Relaxed structures from a DFT study of an O vacancy near the interface of amorphous HfO2 on amorphous InGaZn4O7

They can include metastable forms and reference structures, such as a clean host or a free molecule. Learned potentials proposed many of the starting structures, and made any amorphous part.

A periodic cell (Ga11Hf40In11O156Zn44, charge -2), relaxed in r2SCAN:
262
Lattice="11 0 0 0 11 0 0 0 26.5684" pbc="T T T"
O 4.388 8.6 0.117
O 10.936 7.085 0.539
O 2.952 6.452 0.662
In 1.48 2.482 0.912
O 6.759 8.961 0.924
O 9.716 9.467 0.864
Zn 7.335 7.103 1.122
Zn 0.132 10.775 1.09
O 6.171 5.547 1.308
O 1.886 9.964 1.338
Zn 5.88 1.786 1.46
O 1.272 4.462 1.477
Zn 2.872 8.351 1.463
O 5.157 10.97 1.514
In 7.992 10.495 1.587
Zn 4.429 6.002 1.997
O 10.872 1.548 2.068
Zn 3.312 0.034 2.163
Zn 10.166 7.901 2.183
O 7.802 1.444 2.279
O 5.35 3.263 2.546
Zn 5.529 9.14 2.532
O 2.598 1.809 2.552
O 8.896 4.135 2.639
Ga 9.299 2.376 2.746
Zn 6.903 4.358 2.706
O 8.414 7.254 2.783
O 4.22 7.803 2.868
Zn 1.451 5.207 3.215
O 3.437 5.428 3.607
O 0.104 6.568 3.616
O 7.047 9.969 3.579
In 3.724 3.223 3.778
Zn 0.973 1.795 3.858
O 10.263 9.234 3.888
O 3.987 10.567 4.007
In 9.053 5.689 4.132
Zn 5.786 0.257 4.398
O 1.676 3.565 4.384
Zn 8.152 8.637 4.434
O 9.914 1.87 4.498
O 7.092 4.877 4.605
Ga 3.59 7.041 4.643
O 2.185 8.416 4.556
Zn 9.885 10.961 4.642
Ga 0.4 8.004 4.76
O 5.042 2.069 5.027
Ga 2.745 10.082 5.217
Zn 6.404 3.357 5.506
O 8.298 7.177 5.654
O 5.086 7.4 5.659
Zn 1.085 4.66 5.929
O 10.088 4.941 5.858
Zn 6.534 6.134 6.109
O 8.841 10.354 6.12
Zn 9.621 3.041 6.164
O 2.42 6.115 6.218
Ga 1.275 1.225 6.403
O 5.99 10.852 6.382
O 0.112 7.937 6.566
O 7.802 2.41 6.727
Zn 5.387 8.978 6.73
Zn 4.684 1.336 6.785
Ga 7.666 0.505 6.946
O 0.532 2.904 6.88
O 5.368 4.506 6.875
O 3.313 9.469 6.899
In 9.495 6.563 7.326
Zn 10.199 9.56 7.344
O 2.872 1.127 7.412
Zn 3.72 5.29 7.477
Zn 2.011 7.673 7.55
O 0.179 0.256 7.597
O 7.662 5.529 7.948
O 6.366 8.344 8.329
In 6.622 3.646 8.424
O 5.247 2.023 8.526
Ga 2.681 10.473 8.472
Zn 0.671 3.849 8.651
O 10.738 5.555 8.723
O 9.432 8.391 8.746
O 7.71 0.275 8.756
O 3.499 6.899 8.827
O 2.623 4.149 8.866
O 1.501 9.084 8.863
Zn 3.318 2.354 9.197
Ga 0.25 0.928 9.328
Zn 4.651 8.361 9.411
Zn 5.767 0.538 9.633
In 6.754 6.45 9.59
O 4.211 10.255 9.611
O 2.036 0.784 9.828
O 10.672 2.588 9.763
In 7.73 9.341 9.784
O 5.351 4.902 10.055
In 10.964 8.941 10.298
O 10.136 10.897 10.34
Zn 8.297 1.37 10.409
O 7.384 3.125 10.444
In 3.293 5.513 10.437
Ga 10.319 5.898 10.454
O 6.068 8.011 10.839
O 8.463 6.132 10.881
O 4.061 2.107 11.058
O 0.557 7.106 11.094
O 6.939 10.994 11.113
Zn 5.575 3.36 11.36
O 8.968 8.881 11.503
In 3.338 10.997 11.526
Zn 8.435 4.279 11.64
Zn 10.798 2.608 11.716
O 10.435 4.538 11.728
O 1.604 9.808 11.96
O 2.284 4.614 12.098
O 3.729 6.879 12.144
Zn 2.084 7.957 12.166
Zn 9.435 10.644 12.214
O 9.114 1.608 12.299
Zn 2.739 2.691 12.396
Zn 8.319 7.387 12.523
Ga 5.193 7.958 12.519
O 4.717 9.74 12.614
Zn 6.391 10.788 12.942
O 1.019 1.843 12.988
Zn 0.594 5.454 13.053
O 5.16 4.011 13.193
O 6.551 7.058 13.424
O 3.727 0.948 13.487
O 8.205 4.125 13.588
Zn 3.513 5.157 13.601
Zn 1.057 10.879 13.684
O 6.56 1.62 13.809
Ga 8.289 2.285 13.849
O 1.389 7.145 13.79
O 9.539 6.69 13.899
O 10.207 10.001 13.884
Zn 6.499 5.112 13.956
Zn 10.747 8.149 14.309
O 7.142 9.608 14.32
O 2.962 3.227 14.41
Zn 4.087 10.272 14.607
Hf 4.815 2.249 14.678
O 10.95 4.301 14.66
O 4.509 8.237 14.8
O 2.182 9.757 14.914
Hf 1.145 2.713 14.984
O 9.309 1.551 15.199
Hf 9.282 5.273 15.337
O 3.111 5.776 15.446
Hf 2.574 7.733 15.426
Hf 8.739 10.351 15.368
Hf 6.501 7.863 15.529
O 0.971 0.887 15.629
O 7.256 5.91 15.617
O 4.775 0.708 16.045
O 5.106 3.774 16.063
O 8.466 8.366 16.121
O 0.633 7.975 16.165
O 8.201 3.787 16.264
O 7.539 0.474 16.567
O 10.232 10.028 16.637
O 1.844 3.323 16.828
Hf 1.296 10.287 16.867
O 5.375 6.561 17.039
O 5.885 9.102 17.044
Hf 3.398 4.641 17.112
O 9.81 6.04 17.134
Hf 8.733 2.082 17.23
O 2.879 8.77 17.222
Hf 6.597 4.726 17.38
Hf 10.077 8.049 17.456
Hf 5.844 0.072 17.677
O 1.942 0.691 18.104
O 10.259 3.525 18.075
Hf 4.461 7.928 18.196
O 10.146 1.045 18.318
O 7.239 2.856 18.346
O 2.969 6.216 18.334
Hf 0.912 2.303 18.524
O 4.884 4.269 18.52
O 0.303 9.398 18.66
O 7.681 5.819 18.763
O 8.736 8.66 18.927
O 7.485 0.276 19.033
O 4.713 9.881 18.982
O 5.076 1.487 19.224
Hf 9.568 5.112 19.19
O 2.308 3.782 19.253
O 0.286 6.839 19.337
Hf 9.355 10.6 19.576
O 5.62 7.414 19.84
Hf 4.183 3.221 20.096
Hf 1.841 5.664 20.092
Hf 7.205 1.982 20.33
Hf 7.651 7.671 20.297
O 8.649 3.631 20.387
Hf 1.056 8.76 20.375
O 0.634 1.983 20.534
O 2.745 7.566 20.63
O 2.384 10.3 20.588
Hf 4.343 10.962 20.575
O 10.946 4.661 20.738
O 8.98 1.113 20.861
O 8.98 6.398 20.948
O 5.89 3.406 21.122
O 10.873 10.335 21.069
O 3.328 1.657 21.22
O 3.575 5.002 21.199
O 8.344 9.505 21.295
O 6.154 0.508 21.439
Hf 10.017 2.732 21.573
Hf 4.679 7.362 21.675
Hf 1.576 0.701 21.873
O 4.7 9.43 21.904
O 10.954 7.984 22.064
O 6.7 7.97 22.162
O 1.399 5.929 22.317
Hf 10.216 5.885 22.482
O 5.738 5.868 22.64
O 7.84 2.524 22.675
Hf 6.591 10.025 22.72
Hf 9.877 9.858 22.858
O 10.826 1.147 22.958
O 1.734 3.243 22.993
Hf 6.535 4.056 22.988
O 1.641 9.72 23.046
Hf 2.952 4.674 23.147
O 10.292 3.934 23.201
O 8.266 5.475 23.447
O 3.562 7.262 23.374
Hf 1.535 7.708 23.465
O 4.616 3.472 23.643
O 8.276 10.881 23.561
O 2.322 0.984 23.833
O 8.829 8.253 23.78
Hf 7.098 7.066 24.101
O 5.719 0.585 24.231
Hf 0.536 2.442 24.521
O 10.948 6.71 24.461
O 6.066 8.884 24.504
Hf 7.741 1.494 24.665
O 10.765 9.664 24.749
Hf 4.047 1.874 24.866
Zn 9.133 4.129 24.9
O 2.452 5.643 24.867
O 7.178 3.568 24.983
O 9.531 2.082 25.114
Hf 1.831 10.408 25.074
O 5.589 6.092 25.247
O 2.124 8.373 25.297
Hf 3.897 7.13 25.488
O 2.392 2.887 25.641
Hf 9.842 8.082 25.647
O 10.971 4.099 25.73
O 3.67 0.013 25.764
O 8.172 6.997 25.913
O 0.789 0.875 26.075
Hf 5.56 10.168 26.071
O 7.298 0.35 26.306
Zn 5.908 4.382 26.29
O 5.123 2.572 26.372
Hf 1.089 5.616 26.415

A periodic cell (Ga11Hf40In11O156Zn44, charge -1, net moment 1 μB), relaxed in r2SCAN:
262
Lattice="11 0 0 0 11 0 0 0 26.5684" pbc="T T T"
O 4.386 8.604 0.135
O 10.942 7.091 0.545
O 2.951 6.461 0.669
In 1.483 2.483 0.904
O 6.764 8.961 0.925
O 9.718 9.473 0.875
Zn 7.337 7.101 1.118
Zn 0.145 10.773 1.083
O 6.171 5.546 1.317
Zn 5.886 1.785 1.449
O 1.872 9.957 1.432
O 1.28 4.462 1.482
Zn 2.863 8.352 1.463
O 5.156 10.971 1.528
In 7.992 10.5 1.579
Zn 4.429 6.014 1.993
O 10.875 1.554 2.07
Zn 3.314 0.036 2.182
Zn 10.169 7.904 2.182
O 7.807 1.439 2.295
Zn 5.531 9.144 2.519
O 2.6 1.818 2.555
O 5.372 3.249 2.566
Ga 9.303 2.374 2.747
O 8.901 4.133 2.653
Zn 6.91 4.362 2.707
O 8.42 7.249 2.788
O 4.226 7.808 2.882
Zn 1.462 5.209 3.215
O 3.447 5.432 3.616
O 0.111 6.563 3.629
O 7.053 9.966 3.582
Zn 0.973 1.81 3.844
In 3.729 3.224 3.768
O 10.257 9.227 3.906
O 3.989 10.575 4.029
In 9.06 5.689 4.135
Zn 5.789 0.251 4.398
O 1.689 3.567 4.398
Zn 8.153 8.626 4.422
O 9.923 1.866 4.505
O 7.098 4.877 4.615
Ga 3.604 7.054 4.636
O 2.189 8.413 4.585
Zn 9.884 10.958 4.647
Ga 0.404 8.002 4.768
O 5.04 2.071 5.036
Ga 2.744 10.087 5.232
Zn 6.398 3.359 5.499
O 8.295 7.178 5.662
O 5.081 7.399 5.684
Zn 1.084 4.663 5.935
O 10.084 4.941 5.866
Zn 6.535 6.136 6.107
O 8.845 10.373 6.136
Zn 9.622 3.039 6.163
O 2.412 6.111 6.239
Ga 1.276 1.226 6.409
O 5.996 10.856 6.387
O 0.104 7.936 6.572
O 7.798 2.422 6.736
Zn 5.387 8.984 6.745
Zn 4.68 1.327 6.785
O 0.531 2.904 6.883
O 5.368 4.511 6.876
O 3.323 9.477 6.913
Ga 7.666 0.516 6.957
In 9.491 6.566 7.33
O 2.873 1.136 7.422
Zn 10.198 9.562 7.35
Zn 3.725 5.301 7.482
O 0.187 0.253 7.605
Zn 2.013 7.673 7.553
O 7.653 5.534 7.962
O 6.366 8.351 8.344
In 6.609 3.659 8.427
O 5.254 2.029 8.519
Ga 2.676 10.475 8.478
Zn 0.672 3.849 8.655
O 10.727 5.55 8.72
O 9.424 8.389 8.747
O 7.706 0.282 8.764
O 3.511 6.903 8.836
O 2.624 4.154 8.871
O 1.499 9.082 8.862
Zn 3.316 2.355 9.195
Ga 0.248 0.928 9.334
Zn 4.65 8.369 9.436
Zn 5.756 0.555 9.649
In 6.755 6.465 9.603
O 4.209 10.262 9.614
O 2.033 0.784 9.834
O 10.67 2.588 9.761
In 7.729 9.352 9.794
O 5.358 4.905 10.042
In 10.966 8.944 10.303
O 10.129 10.893 10.336
Zn 8.293 1.37 10.417
O 7.384 3.129 10.43
In 3.299 5.516 10.441
Ga 10.316 5.899 10.452
O 8.462 6.131 10.877
O 6.067 8.011 10.854
O 4.072 2.107 11.042
O 0.558 7.106 11.079
O 6.931 10.995 11.113
Zn 5.579 3.363 11.36
O 8.966 8.88 11.499
In 3.328 10.995 11.529
Zn 8.436 4.278 11.639
Zn 10.799 2.609 11.718
O 10.437 4.538 11.718
O 1.593 9.8 11.945
O 2.291 4.608 12.084
O 3.726 6.886 12.119
Zn 2.079 7.955 12.169
Zn 9.442 10.643 12.218
O 9.11 1.607 12.292
Zn 2.746 2.683 12.392
Zn 8.319 7.39 12.531
Ga 5.185 7.958 12.551
O 4.714 9.744 12.602
Zn 6.387 10.787 12.947
O 1.023 1.836 12.973
Zn 0.583 5.45 13.057
O 5.155 4.015 13.178
O 6.558 7.045 13.42
O 3.722 0.95 13.469
O 8.198 4.118 13.574
Zn 3.502 5.144 13.605
Zn 1.053 10.875 13.687
O 6.556 1.622 13.796
O 1.392 7.131 13.782
Ga 8.287 2.281 13.851
O 9.549 6.678 13.887
O 10.208 9.99 13.877
Zn 6.495 5.103 13.963
Zn 10.75 8.138 14.317
O 7.152 9.599 14.305
O 2.959 3.222 14.399
O 10.944 4.288 14.647
Zn 4.086 10.27 14.602
Hf 4.813 2.246 14.675
O 4.517 8.22 14.757
O 2.187 9.742 14.896
Hf 1.143 2.705 14.98
O 9.314 1.54 15.19
Hf 9.284 5.268 15.338
O 3.112 5.767 15.44
Hf 2.579 7.725 15.422
Hf 8.743 10.341 15.368
Hf 6.506 7.855 15.529
O 0.98 0.873 15.609
O 7.261 5.903 15.613
O 4.771 0.699 16.028
O 5.104 3.771 16.05
O 8.47 8.357 16.117
O 8.201 3.775 16.248
O 0.641 7.961 16.159
O 7.538 0.468 16.557
O 10.242 10.016 16.629
O 1.839 3.317 16.818
Hf 1.304 10.282 16.863
O 5.377 6.563 17.029
O 5.879 9.102 17.029
Hf 3.393 4.637 17.115
O 9.814 6.033 17.128
Hf 8.732 2.075 17.225
O 2.892 8.771 17.204
Hf 6.598 4.72 17.377
Hf 10.088 8.041 17.46
Hf 5.843 0.07 17.671
O 1.941 0.693 18.093
O 10.254 3.52 18.071
Hf 4.465 7.924 18.195
O 10.147 1.038 18.31
O 7.239 2.855 18.338
O 2.97 6.219 18.326
Hf 0.908 2.303 18.522
O 4.884 4.266 18.511
O 0.318 9.392 18.652
O 7.681 5.812 18.752
O 8.743 8.658 18.925
O 7.484 0.276 19.023
O 4.719 9.879 18.977
O 5.078 1.487 19.218
O 2.308 3.788 19.24
Hf 9.564 5.108 19.189
O 0.28 6.836 19.33
Hf 9.353 10.6 19.572
O 5.624 7.413 19.84
Hf 4.181 3.223 20.093
Hf 1.839 5.665 20.09
Hf 7.201 1.98 20.323
Hf 7.652 7.677 20.3
O 8.645 3.629 20.385
Hf 1.057 8.763 20.376
O 0.628 1.986 20.529
O 2.745 7.566 20.625
O 2.383 10.303 20.579
Hf 4.343 10.963 20.568
O 10.942 4.662 20.741
O 8.976 1.112 20.858
O 8.974 6.395 20.946
O 5.889 3.406 21.119
O 10.869 10.336 21.064
O 3.325 1.66 21.207
O 3.572 5.001 21.196
O 8.34 9.506 21.294
O 6.152 0.509 21.438
Hf 10.009 2.732 21.575
Hf 4.678 7.364 21.674
Hf 1.573 0.705 21.861
O 4.696 9.431 21.901
O 10.949 7.982 22.065
O 6.697 7.972 22.166
O 1.398 5.932 22.317
Hf 10.214 5.884 22.477
O 5.734 5.87 22.648
O 7.843 2.523 22.678
Hf 6.582 10.028 22.722
Hf 9.873 9.859 22.854
O 10.828 1.147 22.958
O 1.734 3.252 22.993
Hf 6.533 4.056 22.984
O 1.635 9.72 23.03
Hf 2.955 4.68 23.147
O 10.291 3.932 23.205
O 8.265 5.476 23.448
O 3.558 7.264 23.372
Hf 1.531 7.708 23.465
O 4.615 3.473 23.644
O 8.271 10.878 23.564
O 2.334 0.988 23.817
O 8.826 8.254 23.784
Hf 7.097 7.066 24.102
O 5.713 0.585 24.237
Hf 0.533 2.453 24.516
O 10.95 6.711 24.468
O 6.051 8.882 24.511
Hf 7.744 1.497 24.662
O 10.765 9.665 24.746
Hf 4.047 1.877 24.866
Zn 9.129 4.133 24.901
O 2.455 5.652 24.873
O 7.174 3.569 24.983
Hf 1.828 10.417 25.042
O 9.532 2.083 25.118
O 5.588 6.1 25.258
O 2.131 8.39 25.294
Hf 3.898 7.143 25.487
O 2.387 2.89 25.635
Hf 9.844 8.082 25.644
O 10.968 4.102 25.737
O 3.659 0.015 25.772
O 8.176 6.995 25.916
O 0.796 0.871 26.076
Hf 5.55 10.172 26.07
O 7.283 0.366 26.315
Zn 5.902 4.388 26.284
O 5.11 2.584 26.382
Hf 1.088 5.618 26.416

A periodic cell (Ga11Hf40In11O156Zn44), relaxed in r2SCAN:
262
Lattice="11 0 0 0 11 0 0 0 26.5684" pbc="T T T"
O 4.395 8.627 0.206
O 10.953 7.114 0.558
O 2.946 6.474 0.674
In 1.486 2.482 0.909
O 9.715 9.492 0.857
O 6.778 8.974 1.01
Zn 7.328 7.092 1.111
Zn 0.161 10.771 1.075
O 6.152 5.549 1.315
Zn 5.869 1.841 1.449
O 5.174 0 1.538
O 1.289 4.465 1.482
Zn 2.763 8.309 1.462
O 1.856 9.948 1.537
In 8.001 10.557 1.541
O 10.866 1.566 2.044
Zn 4.399 5.966 2.009
O 7.795 1.544 2.138
Zn 3.318 0.043 2.204
Zn 10.172 7.928 2.189
Zn 5.33 9.113 2.293
O 2.578 1.799 2.576
O 5.327 3.292 2.579
O 8.9 4.168 2.626
Ga 9.298 2.409 2.692
Zn 6.901 4.374 2.704
O 8.419 7.205 2.775
O 4.179 7.759 2.9
Zn 1.445 5.192 3.224
O 3.425 5.405 3.651
O 0.113 6.55 3.663
O 7.492 10.237 3.699
In 3.695 3.196 3.788
Zn 0.9 1.771 3.85
O 10.228 9.196 3.892
O 4.083 10.491 4.012
In 9.081 5.659 4.14
Zn 8.14 8.514 4.304
Zn 5.864 0.188 4.379
O 9.846 1.824 4.449
O 1.651 3.537 4.405
Zn 9.391 10.909 4.483
O 7.11 4.851 4.619
O 2.187 8.412 4.62
Ga 3.585 7.039 4.656
Ga 0.389 8.027 4.771
O 5.041 2.036 5.022
Ga 2.781 10.092 5.216
Zn 6.373 3.342 5.482
O 8.28 7.162 5.648
O 5.07 7.386 5.7
Zn 1.061 4.643 5.938
O 10.068 4.911 5.881
Zn 9.611 2.987 6.119
Zn 6.527 6.12 6.094
O 2.396 6.087 6.259
O 8.941 10.508 6.283
Ga 1.312 1.205 6.405
O 6.028 10.838 6.377
O 0.098 7.921 6.58
Zn 4.698 1.29 6.778
O 7.776 2.443 6.757
Zn 5.378 8.977 6.764
O 0.501 2.856 6.876
O 5.363 4.5 6.865
O 3.338 9.502 6.915
Ga 7.655 0.543 7.02
In 9.48 6.569 7.327
O 2.904 1.168 7.441
Zn 10.237 9.565 7.358
Zn 3.728 5.288 7.484
Zn 2.009 7.647 7.562
O 0.379 0.157 7.664
O 7.634 5.542 7.965
In 6.606 3.665 8.421
O 6.367 8.354 8.357
O 5.281 2.025 8.504
Ga 2.638 10.476 8.472
Zn 0.662 3.831 8.639
O 10.712 5.533 8.707
O 9.421 8.379 8.746
O 7.675 0.297 8.816
O 3.544 6.881 8.831
O 2.615 4.147 8.865
O 1.559 9.01 8.916
Zn 3.329 2.349 9.178
Ga 0.265 0.916 9.357
Zn 4.635 8.379 9.449
In 6.744 6.475 9.604
O 4.198 10.265 9.607
Zn 5.723 0.572 9.693
O 10.67 2.574 9.752
In 7.726 9.358 9.804
O 2.045 0.778 9.864
O 5.362 4.901 10.022
In 10.97 8.926 10.301
O 10.131 10.87 10.325
Zn 8.263 1.37 10.449
O 7.384 3.139 10.419
In 3.299 5.506 10.435
Ga 10.305 5.888 10.439
O 8.453 6.125 10.864
O 6.06 8.007 10.859
O 4.099 2.103 11.017
O 0.544 7.084 11.081
O 6.912 10.986 11.138
Zn 5.584 3.369 11.356
O 8.96 8.871 11.494
In 3.313 10.975 11.526
Zn 8.431 4.28 11.642
Zn 10.8 2.605 11.713
O 10.431 4.528 11.703
O 1.573 9.783 11.941
O 2.297 4.589 12.062
O 3.719 6.883 12.093
Zn 2.073 7.946 12.168
Zn 9.45 10.633 12.211
O 9.11 1.6 12.284
Zn 2.761 2.663 12.378
Zn 8.313 7.386 12.532
Ga 5.174 7.947 12.566
O 4.698 9.732 12.597
O 1.028 1.827 12.956
Zn 0.566 5.449 13.047
Zn 6.368 10.78 12.965
O 5.151 4.016 13.163
O 3.725 0.949 13.443
O 6.557 7.03 13.413
O 8.191 4.109 13.565
Zn 3.486 5.129 13.599
Zn 1.045 10.866 13.686
O 6.555 1.622 13.791
O 1.393 7.114 13.777
Ga 8.288 2.275 13.851
O 9.554 6.665 13.873
O 10.203 9.977 13.869
Zn 6.488 5.091 13.972
Zn 10.75 8.127 14.315
O 7.148 9.587 14.301
O 2.957 3.213 14.387
O 10.939 4.277 14.63
Zn 4.077 10.264 14.595
Hf 4.812 2.242 14.669
O 4.518 8.202 14.733
O 2.188 9.727 14.882
Hf 1.141 2.697 14.969
O 9.321 1.532 15.18
Hf 9.286 5.262 15.337
O 3.112 5.756 15.43
Hf 2.579 7.714 15.419
Hf 8.742 10.331 15.363
Hf 6.506 7.846 15.526
O 0.986 0.86 15.59
O 7.264 5.896 15.609
O 4.764 0.688 16.011
O 5.107 3.766 16.037
O 8.472 8.348 16.11
O 8.204 3.766 16.235
O 0.641 7.954 16.152
O 7.534 0.467 16.541
O 10.243 10.011 16.622
O 1.834 3.311 16.806
Hf 1.307 10.277 16.857
O 5.377 6.562 17.023
O 5.875 9.099 17.017
Hf 3.39 4.63 17.107
O 9.818 6.028 17.124
Hf 8.732 2.069 17.217
O 2.896 8.768 17.193
Hf 6.6 4.716 17.372
Hf 10.089 8.037 17.456
Hf 5.841 0.067 17.658
O 1.939 0.694 18.08
O 10.251 3.517 18.07
Hf 4.464 7.92 18.192
O 10.149 1.036 18.3
O 7.241 2.855 18.33
O 2.966 6.217 18.311
Hf 0.908 2.305 18.514
O 4.883 4.262 18.5
O 0.319 9.39 18.646
O 7.682 5.808 18.744
O 8.742 8.656 18.919
O 7.487 0.278 19.007
O 4.722 9.877 18.968
O 5.079 1.488 19.208
O 2.309 3.79 19.229
Hf 9.563 5.106 19.185
O 0.282 6.84 19.33
Hf 9.354 10.6 19.56
O 5.628 7.414 19.838
Hf 4.18 3.226 20.088
Hf 1.844 5.67 20.078
Hf 7.201 1.98 20.309
Hf 7.653 7.68 20.298
O 8.641 3.63 20.383
Hf 1.057 8.761 20.37
O 0.627 1.992 20.525
O 2.753 7.571 20.603
O 2.381 10.305 20.556
Hf 4.34 10.966 20.553
O 10.943 4.666 20.742
O 8.974 1.111 20.849
O 8.973 6.396 20.944
O 5.89 3.404 21.114
O 10.868 10.336 21.057
O 3.32 1.663 21.195
O 3.576 5.012 21.186
O 8.338 9.504 21.286
O 6.152 0.507 21.426
Hf 10.005 2.73 21.569
Hf 4.673 7.373 21.668
Hf 1.572 0.701 21.84
O 4.688 9.438 21.894
O 10.943 7.988 22.073
O 6.691 7.981 22.171
O 1.401 5.954 22.316
Hf 10.224 5.883 22.464
O 7.848 2.524 22.676
O 5.728 5.875 22.652
Hf 6.567 10.036 22.715
Hf 9.859 9.86 22.838
O 10.838 1.155 22.954
O 1.755 3.298 23.024
Hf 6.539 4.064 22.97
O 1.658 9.724 23.009
Hf 2.979 4.724 23.15
O 10.293 3.932 23.202
O 8.266 5.485 23.447
O 3.553 7.263 23.371
Hf 1.523 7.719 23.474
O 8.262 10.885 23.546
O 4.625 3.489 23.645
O 2.343 1.009 23.795
O 8.81 8.272 23.795
Hf 7.095 7.069 24.095
O 5.695 0.585 24.224
Hf 0.538 2.472 24.506
O 10.953 6.718 24.485
O 6.004 8.875 24.523
Hf 7.752 1.51 24.639
O 10.784 9.653 24.719
Hf 4.037 1.9 24.852
Zn 9.128 4.14 24.896
O 2.467 5.679 24.89
O 7.173 3.577 24.974
Hf 1.827 10.438 25.002
O 9.533 2.086 25.113
O 5.582 6.119 25.265
O 2.161 8.425 25.297
Hf 3.906 7.179 25.499
O 2.385 2.894 25.646
Hf 9.842 8.095 25.646
O 10.962 4.109 25.739
O 3.651 0.03 25.775
O 8.167 7.017 25.921
Hf 5.539 10.204 26.034
O 0.805 0.865 26.07
O 7.282 0.322 26.258
Zn 5.899 4.4 26.266
O 5.109 2.593 26.375
Hf 1.081 5.624 26.413
